Relaxed surfaces of MgCa3Se4 (Cmmm)

Miller indices refer to the conventional cell with roughly a = 11.7 Å, b = 8.2 Å, c = 4.1 Å. A slab's termination, or an adsorbate's site, needn't be the most stable one. Unless it was free, the lattice is the bulk crystal's, which may come from another functional.

A (100) slab (9 Ca, 3 Mg and 12 Se atoms), relaxed in r2SCAN with the first 8 atoms held:
24
Lattice="4.1197 0 0 0 8.2372 0 0 0 29.6698" pbc="T T F"
Se 0 4.119 13.342
Ca 2.06 2.059 13.411
Ca 2.06 6.178 13.411
Se 0 0 13.48
Mg 0 0 16.327
Se 2.06 1.949 16.327
Ca 0 4.119 16.327
Se 2.06 6.288 16.327
Se 0 0 7.492
Ca 2.06 2.067 7.649
Se 0 4.119 7.615
Ca 2.06 6.171 7.649
Mg 0 4.119 10.437
Ca 0 0 10.488
Se 2.06 2.168 10.501
Se 2.06 6.07 10.501
Se 0 0 19.181
Ca 2.06 2.051 19.278
Se 0 4.119 19.251
Ca 2.06 6.187 19.278
Mg 0 4.119 21.908
Ca 0 0 22.113
Se 2.06 2.191 22.227
Se 2.06 6.046 22.227

A (021) slab (12 Ca, 4 Mg and 16 Se atoms), relaxed in r2SCAN:
32
Lattice="8.2434 0 0 -0.0101 8.2434 0 0 0 23.9134" pbc="T T F"
Se 8.173 4.186 7.476
Se 4.176 8.179 7.476
Se 8.171 8.181 7.534
Ca 6.177 2.064 7.625
Ca 2.056 6.18 7.625
Ca 2.063 2.066 7.692
Se 4.175 4.18 7.683
Mg 6.171 6.179 7.878
Mg 4.102 4.107 10.433
Ca 0.003 0.003 10.468
Ca 4.119 0.002 10.459
Se 6.13 2.109 10.51
Ca -0.003 4.119 10.459
Se 2.102 6.133 10.51
Se 6.119 6.127 10.503
Se 2.113 2.115 10.593
Se 4.06 4.065 13.32
Se 4.07 0.047 13.404
Se 0.053 0.053 13.411
Se 0.042 4.071 13.404
Ca 6.169 6.176 13.445
Mg 2.07 2.072 13.48
Ca 6.175 2.061 13.454
Ca 2.053 6.178 13.454
Mg 0.001 0.001 16.035
Se 1.998 2 16.231
Ca 4.109 4.114 16.222
Ca 4.116 0 16.288
Ca -0.005 4.116 16.288
Se 6.242 1.994 16.437
Se 1.986 6.245 16.437
Se 6.234 6.242 16.38
